Relaxed structures from a DFT study of the etch step (*Ge)(*GeH)(*Si)SiF + HF(g) + H2O(g) → (*GeH)(*Si)SiF2 + *GeH + H2O(g) (HF breaking the Si-Ge back bond, with H2O as the proton's relay) on Si0.5Ge0.5(100)-(2×1), with one H on each dimer atom

They can include metastable forms, forms that only their symmetry keeps from distorting, and reference structures, such as a clean host or a free molecule. Many lattices were held, and may come from another functional. Learned potentials proposed many of the starting structures, and made any amorphous part.

A slab (2 F, 28 Ge, 26 H, 1 O and 28 Si atoms), relaxed in r2SCAN+rVV10 with the first 32 atoms held:
85
Lattice="11.0667 0 0 0 11.0667 0 0 0 25" pbc="T T F"
H 3.598 0.842 6.015
H 9.121 0.841 6.005
H 4.704 1.916 6.021
H 10.257 1.954 6.036
H 0.807 3.582 6.037
H 6.372 3.599 6.016
H 1.93 4.685 6.029
H 7.483 4.721 6.046
H 9.133 6.326 6.044
H 3.584 6.371 6
H 4.724 7.489 6.036
H 10.237 7.505 6.044
H 0.831 9.102 6.049
H 6.342 9.119 6.042
H 1.928 10.234 6.016
H 7.467 10.225 6.018
Ge 2.767 0 6.959
Ge 8.3 0 6.959
Si 0 2.767 6.959
Ge 5.533 2.767 6.959
Ge 2.767 5.533 6.959
Si 8.3 5.533 6.959
Si 0 8.3 6.959
Si 5.533 8.3 6.959
Si 1.383 1.383 8.343
Ge 6.917 1.383 8.343
Si 4.15 4.15 8.343
Ge 9.683 4.15 8.343
Si 1.383 6.917 8.343
Si 6.917 6.917 8.343
Ge 4.15 9.683 8.343
Ge 9.683 9.683 8.343
Si 2.723 2.807 9.674
Si 0.051 5.512 9.712
Ge 5.537 5.532 9.729
Ge 2.76 8.275 9.742
Si 8.255 8.295 9.685
Si 5.546 11.052 9.725
Ge 11.064 0.05 9.76
Ge 8.331 2.747 9.793
Ge 4.126 1.407 11.005
Ge 9.641 6.883 11.002
Si 1.406 9.708 11.049
Si 1.372 4.125 11.137
Si 6.935 4.166 11.079
Si 9.716 1.404 11.232
Ge 4.157 6.91 11.232
Ge 6.904 9.653 11.166
Ge 11.04 8.337 12.338
Ge 5.542 2.797 12.407
Si 8.254 5.538 12.408
Si 2.768 11.062 12.36
Si 0.039 2.769 12.583
Ge 2.778 5.436 12.635
Ge 8.34 11.049 12.617
Si 5.541 8.29 12.651
Si 1.48 1.312 13.825
Si 4.097 9.778 13.829
Ge 6.832 1.398 13.93
Ge 9.607 4.202 13.885
Si 6.976 6.853 13.905
Ge 1.267 6.952 13.865
Si 9.795 9.629 13.899
Ge 4.371 4.163 14.053
Ge 2.226 8.887 15.039
Si 4.988 0.451 15.119
Ge 3.291 2.22 15.125
Si 10.495 6.06 15.121
Ge 8.808 7.838 15.127
Si 0.5 10.631 15.059
Ge 7.777 3.225 15.207
Si 6.273 5.181 15.454
H 2.073 5.557 16.298
H 5.333 0.028 16.508
H 10.907 5.681 16.516
H 2.623 8.513 16.534
H 0.182 10.985 16.473
H 2.826 2.495 16.583
H 8.299 2.799 16.601
F 5.024 5.537 16.626
H 8.434 8.24 16.566
H 3.707 5.731 16.696
F 7.323 5.656 16.657
H 2.61 6.997 16.701
O 2.701 6.013 16.893

A slab (2 F, 28 Ge, 26 H, 1 O and 28 Si atoms), relaxed in r2SCAN+rVV10 with the first 32 atoms held:
85
Lattice="11.0667 0 0 0 11.0667 0 0 0 25" pbc="T T F"
H 3.598 0.842 6.015
H 9.121 0.841 6.005
H 4.704 1.916 6.021
H 10.257 1.954 6.036
H 0.807 3.582 6.037
H 6.372 3.599 6.016
H 1.93 4.685 6.029
H 7.483 4.721 6.046
H 9.133 6.326 6.044
H 3.584 6.371 6
H 4.724 7.489 6.036
H 10.237 7.505 6.044
H 0.831 9.102 6.049
H 6.342 9.119 6.042
H 1.928 10.234 6.016
H 7.467 10.225 6.018
Ge 2.767 0 6.959
Ge 8.3 0 6.959
Si 0 2.767 6.959
Ge 5.533 2.767 6.959
Ge 2.767 5.533 6.959
Si 8.3 5.533 6.959
Si 0 8.3 6.959
Si 5.533 8.3 6.959
Si 1.383 1.383 8.343
Ge 6.917 1.383 8.343
Si 4.15 4.15 8.343
Ge 9.683 4.15 8.343
Si 1.383 6.917 8.343
Si 6.917 6.917 8.343
Ge 4.15 9.683 8.343
Ge 9.683 9.683 8.343
Si 2.726 2.804 9.668
Si 0.026 5.522 9.7
Ge 5.539 5.536 9.729
Ge 2.766 8.278 9.744
Si 8.256 8.292 9.698
Si 5.557 11.027 9.723
Ge -0.001 0.051 9.763
Ge 8.333 2.754 9.794
Ge 4.128 1.376 10.978
Ge 9.646 6.894 11.027
Si 1.41 9.709 11.049
Si 1.338 4.125 11.094
Si 6.949 4.188 11.082
Si 9.716 1.411 11.233
Ge 4.168 6.912 11.239
Ge 6.903 9.632 11.201
Ge 5.552 2.775 12.347
Si 8.267 5.538 12.449
Ge 0.006 8.334 12.353
Si 2.782 11.053 12.36
Ge 8.338 0.001 12.627
Si 0.053 2.77 12.577
Ge 2.663 5.499 12.559
Si 5.539 8.263 12.719
Si 1.48 1.297 13.817
Ge 4.091 4.004 13.812
Ge 6.818 1.436 13.928
Ge 9.678 4.231 13.901
Ge 1.297 6.995 13.931
Si 9.83 9.667 13.874
Si 4.088 9.779 13.855
Si 7.047 6.865 13.997
H 5.065 4.966 14.537
Si 4.994 0.459 15.127
Ge 8.898 7.895 15.131
Ge 2.264 8.889 15.129
Si 0.529 10.624 15.064
Ge 3.256 2.177 15.17
Ge 7.914 3.169 15.237
Si 10.552 6.091 15.164
Si 6.795 5.253 15.772
O 2.697 5.465 16.348
H 5.361 0.049 16.513
H 0.166 11.032 16.453
H 2.825 2.552 16.598
H 8.463 2.643 16.584
H 3.618 5.45 16.642
H 10.894 5.722 16.566
H 8.505 8.327 16.557
H 2.653 8.558 16.59
F 5.498 5.234 16.743
F 7.869 5.746 16.88
H 2.231 5.989 17.007

A slab (2 F, 28 Ge, 26 H, 1 O and 28 Si atoms), relaxed in r2SCAN+rVV10 with the first 32 atoms held:
85
Lattice="11.0667 0 0 0 11.0667 0 0 0 25" pbc="T T F"
H 3.598 0.842 6.015
H 9.121 0.841 6.005
H 4.704 1.916 6.021
H 10.257 1.954 6.036
H 0.807 3.582 6.037
H 6.372 3.599 6.016
H 1.93 4.685 6.029
H 7.483 4.721 6.046
H 9.133 6.326 6.044
H 3.584 6.371 6
H 4.724 7.489 6.036
H 10.237 7.505 6.044
H 0.831 9.102 6.049
H 6.342 9.119 6.042
H 1.928 10.234 6.016
H 7.467 10.225 6.018
Ge 2.767 0 6.959
Ge 8.3 0 6.959
Si 0 2.767 6.959
Ge 5.533 2.767 6.959
Ge 2.767 5.533 6.959
Si 8.3 5.533 6.959
Si 0 8.3 6.959
Si 5.533 8.3 6.959
Si 1.383 1.383 8.343
Ge 6.917 1.383 8.343
Si 4.15 4.15 8.343
Ge 9.683 4.15 8.343
Si 1.383 6.917 8.343
Si 6.917 6.917 8.343
Ge 4.15 9.683 8.343
Ge 9.683 9.683 8.343
Si 2.725 2.807 9.672
Si 0.051 5.513 9.705
Ge 5.534 5.535 9.729
Ge 2.754 8.28 9.747
Si 8.255 8.299 9.689
Si 5.548 11.048 9.72
Ge -0.001 0.044 9.765
Ge 8.333 2.741 9.794
Ge 4.114 1.386 10.995
Ge 9.66 6.896 10.995
Si 1.367 4.125 11.13
Si 6.938 4.167 11.071
Si 1.4 9.705 11.067
Si 9.714 1.394 11.238
Ge 4.17 6.929 11.232
Ge 6.9 9.659 11.174
Ge 5.542 2.774 12.377
Si 8.27 5.545 12.381
Ge 11.05 8.324 12.368
Si 2.774 11.05 12.374
Si 0.043 2.76 12.576
Ge 2.73 5.495 12.61
Ge 8.337 11.045 12.64
Si 5.538 8.311 12.67
Si 1.456 1.289 13.822
Ge 6.826 1.416 13.943
Ge 9.647 4.23 13.853
Si 6.991 6.853 13.882
Ge 1.288 6.981 13.931
Si 9.775 9.6 13.925
Si 4.089 9.781 13.869
Ge 4.214 4.078 13.954
Si 4.99 0.459 15.143
Si 6.09 5.036 15.085
Si 10.535 6.041 15.145
Ge 2.249 8.889 15.121
Si 0.492 10.604 15.072
Ge 3.255 2.179 15.153
Ge 7.805 3.289 15.156
Ge 8.811 7.774 15.157
F 5.641 8.438 16.121
H 5.332 0.092 16.544
H 10.894 5.636 16.537
H 0.155 11.012 16.468
H 2.817 2.545 16.591
H 8.183 2.981 16.623
F 5.723 5.385 16.643
H 8.417 8.144 16.6
H 2.602 8.561 16.596
H 5.244 8.093 16.94
H 4.836 6.473 17.898
O 4.619 7.384 18.146
H 3.66 7.455 18.069

A slab (2 F, 28 Ge, 26 H, 1 O and 28 Si atoms), relaxed in r2SCAN+rVV10 with the first 32 atoms held:
85
Lattice="11.0667 0 0 0 11.0667 0 0 0 25" pbc="T T F"
H 3.598 0.842 6.015
H 9.121 0.841 6.005
H 4.704 1.916 6.021
H 10.257 1.954 6.036
H 0.807 3.582 6.037
H 6.372 3.599 6.016
H 1.93 4.685 6.029
H 7.483 4.721 6.046
H 9.133 6.326 6.044
H 3.584 6.371 6
H 4.724 7.489 6.036
H 10.237 7.505 6.044
H 0.831 9.102 6.049
H 6.342 9.119 6.042
H 1.928 10.234 6.016
H 7.467 10.225 6.018
Ge 2.767 0 6.959
Ge 8.3 0 6.959
Si 0 2.767 6.959
Ge 5.533 2.767 6.959
Ge 2.767 5.533 6.959
Si 8.3 5.533 6.959
Si 0 8.3 6.959
Si 5.533 8.3 6.959
Si 1.383 1.383 8.343
Ge 6.917 1.383 8.343
Si 4.15 4.15 8.343
Ge 9.683 4.15 8.343
Si 1.383 6.917 8.343
Si 6.917 6.917 8.343
Ge 4.15 9.683 8.343
Ge 9.683 9.683 8.343
Si 2.726 2.81 9.671
Si 0.053 5.514 9.705
Ge 5.533 5.535 9.732
Ge 2.754 8.28 9.749
Si 8.254 8.298 9.688
Si 5.548 11.046 9.719
Ge 0 0.044 9.764
Ge 8.332 2.743 9.793
Ge 4.116 1.388 10.991
Ge 9.661 6.896 10.993
Si 1.378 4.136 11.131
Si 6.938 4.167 11.074
Si 1.398 9.705 11.068
Si 9.716 1.397 11.234
Ge 4.164 6.924 11.237
Ge 6.893 9.649 11.172
Ge 5.54 2.774 12.379
Si 8.273 5.546 12.381
Ge 11.05 8.322 12.37
Si 2.775 11.054 12.368
Si 0.053 2.77 12.562
Ge 2.735 5.497 12.634
Ge 8.333 11.038 12.622
Si 5.529 8.3 12.678
Si 1.457 1.3 13.809
Ge 9.661 4.229 13.844
Ge 6.826 1.397 13.927
Si 6.985 6.838 13.891
Ge 1.288 6.995 13.949
Si 9.762 9.602 13.911
Si 4.072 9.774 13.869
Ge 4.228 4.077 13.973
Si 0.464 10.633 15.049
Si 4.994 0.443 15.138
Ge 7.838 3.249 15.133
Si 6.136 4.993 15.097
Si 10.528 6.047 15.148
Ge 2.212 8.93 15.13
Ge 3.259 2.169 15.154
Ge 8.8 7.782 15.156
F 5.174 7.993 16.26
H 0.12 11.052 16.441
H 5.347 0.044 16.53
H 10.877 5.641 16.545
H 4.494 7.372 16.523
H 2.818 2.519 16.598
H 8.218 2.939 16.6
H 8.387 8.161 16.593
H 2.535 8.675 16.62
F 5.842 5.268 16.679
O 3.404 6.204 16.824
H 3.911 5.505 17.258
H 2.635 6.392 17.371

A slab (2 F, 28 Ge, 26 H, 1 O and 28 Si atoms), relaxed in r2SCAN+rVV10 with the first 32 atoms held:
85
Lattice="11.0667 0 0 0 11.0667 0 0 0 25" pbc="T T F"
H 3.598 0.842 6.015
H 9.121 0.841 6.005
H 4.704 1.916 6.021
H 10.257 1.954 6.036
H 0.807 3.582 6.037
H 6.372 3.599 6.016
H 1.93 4.685 6.029
H 7.483 4.721 6.046
H 9.133 6.326 6.044
H 3.584 6.371 6
H 4.724 7.489 6.036
H 10.237 7.505 6.044
H 0.831 9.102 6.049
H 6.342 9.119 6.042
H 1.928 10.234 6.016
H 7.467 10.225 6.018
Ge 2.767 0 6.959
Ge 8.3 0 6.959
Si 0 2.767 6.959
Ge 5.533 2.767 6.959
Ge 2.767 5.533 6.959
Si 8.3 5.533 6.959
Si 0 8.3 6.959
Si 5.533 8.3 6.959
Si 1.383 1.383 8.343
Ge 6.917 1.383 8.343
Si 4.15 4.15 8.343
Ge 9.683 4.15 8.343
Si 1.383 6.917 8.343
Si 6.917 6.917 8.343
Ge 4.15 9.683 8.343
Ge 9.683 9.683 8.343
Si 2.725 2.812 9.672
Si 0.054 5.514 9.704
Ge 5.532 5.535 9.733
Ge 2.755 8.278 9.75
Si 8.253 8.299 9.688
Si 5.547 11.045 9.719
Ge 0 0.044 9.764
Ge 8.332 2.742 9.792
Ge 4.115 1.388 10.989
Ge 9.663 6.899 10.99
Si 1.381 4.14 11.133
Si 6.937 4.166 11.073
Si 1.397 9.704 11.067
Si 9.716 1.396 11.233
Ge 4.164 6.922 11.241
Ge 6.891 9.649 11.175
Ge 5.543 2.768 12.377
Si 8.279 5.544 12.375
Ge 11.049 8.324 12.371
Si 2.77 11.058 12.367
Si 0.053 2.772 12.558
Ge 2.733 5.502 12.643
Ge 8.332 11.038 12.622
Si 5.528 8.3 12.682
Si 1.448 1.299 13.809
Ge 9.661 4.23 13.841
Ge 6.835 1.404 13.931
Si 6.994 6.832 13.881
Si 9.766 9.609 13.912
Si 4.061 9.777 13.865
Ge 4.241 4.079 13.968
Ge 1.291 7.013 13.955
Si 4.998 0.445 15.128
Ge 3.26 2.169 15.141
Ge 7.839 3.261 15.138
Si 6.135 5.008 15.11
Si 10.533 6.045 15.143
Si 0.463 10.638 15.062
Ge 8.807 7.783 15.15
Ge 2.217 8.937 15.156
F 4.248 6.993 15.545
H 3.774 6.494 16.24
H 0.1 0.008 16.442
H 5.342 0.046 16.524
H 10.877 5.631 16.538
H 2.818 2.52 16.591
H 8.239 2.929 16.595
H 8.386 8.156 16.588
H 2.545 8.664 16.638
F 5.877 5.26 16.704
H 2.569 4.939 17.005
O 3.204 5.594 17.32
H 4.011 5.098 17.524

A slab (2 F, 28 Ge, 26 H, 1 O and 28 Si atoms), relaxed in r2SCAN+rVV10 with the first 32 atoms held:
85
Lattice="11.0667 0 0 0 11.0667 0 0 0 25" pbc="T T F"
H 3.598 0.842 6.015
H 9.121 0.841 6.005
H 4.704 1.916 6.021
H 10.257 1.954 6.036
H 0.807 3.582 6.037
H 6.372 3.599 6.016
H 1.93 4.685 6.029
H 7.483 4.721 6.046
H 9.133 6.326 6.044
H 3.584 6.371 6
H 4.724 7.489 6.036
H 10.237 7.505 6.044
H 0.831 9.102 6.049
H 6.342 9.119 6.042
H 1.928 10.234 6.016
H 7.467 10.225 6.018
Ge 2.767 0 6.959
Ge 8.3 0 6.959
Si 0 2.767 6.959
Ge 5.533 2.767 6.959
Ge 2.767 5.533 6.959
Si 8.3 5.533 6.959
Si 0 8.3 6.959
Si 5.533 8.3 6.959
Si 1.383 1.383 8.343
Ge 6.917 1.383 8.343
Si 4.15 4.15 8.343
Ge 9.683 4.15 8.343
Si 1.383 6.917 8.343
Si 6.917 6.917 8.343
Ge 4.15 9.683 8.343
Ge 9.683 9.683 8.343
Si 2.722 2.809 9.675
Si 0.052 5.512 9.707
Ge 5.533 5.534 9.728
Ge 2.753 8.279 9.746
Si 8.256 8.3 9.689
Si 5.547 11.05 9.719
Ge 11.065 0.046 9.765
Ge 8.335 2.741 9.794
Ge 4.115 1.389 10.995
Ge 9.663 6.898 10.994
Si 1.365 4.124 11.138
Si 6.938 4.167 11.069
Si 1.398 9.704 11.065
Si 9.722 1.401 11.241
Ge 4.156 6.914 11.23
Ge 6.906 9.667 11.171
Ge 5.543 2.778 12.377
Si 8.282 5.536 12.375
Ge 11.052 8.326 12.371
Si 2.766 11.057 12.369
Si 0.044 2.763 12.594
Ge 2.725 5.483 12.627
Si 5.535 8.305 12.643
Ge 8.345 11.055 12.64
Si 1.464 1.288 13.84
Si 4.088 9.775 13.84
Ge 6.836 1.429 13.941
Ge 9.643 4.235 13.877
Si 6.99 6.851 13.851
Ge 1.277 6.975 13.936
Si 9.78 9.609 13.923
Ge 4.211 4.062 13.964
Si 5.006 0.443 15.12
Si 6.078 5.055 15.078
Ge 8.797 7.787 15.142
Ge 2.254 8.884 15.112
Si 0.497 10.603 15.085
Ge 3.268 2.159 15.177
Ge 7.793 3.303 15.18
Si 10.52 6.054 15.167
H 5.368 0.018 16.502
H 0.164 11.001 16.482
H 2.852 2.491 16.62
H 8.173 2.985 16.642
F 5.67 5.503 16.601
H 10.852 5.673 16.566
H 8.361 8.169 16.572
H 2.658 8.549 16.579
O 2.859 5.599 16.842
H 2.636 6.533 16.942
H 3.812 5.539 17.008
H 1.828 4.536 17.51
F 1.193 3.908 17.838
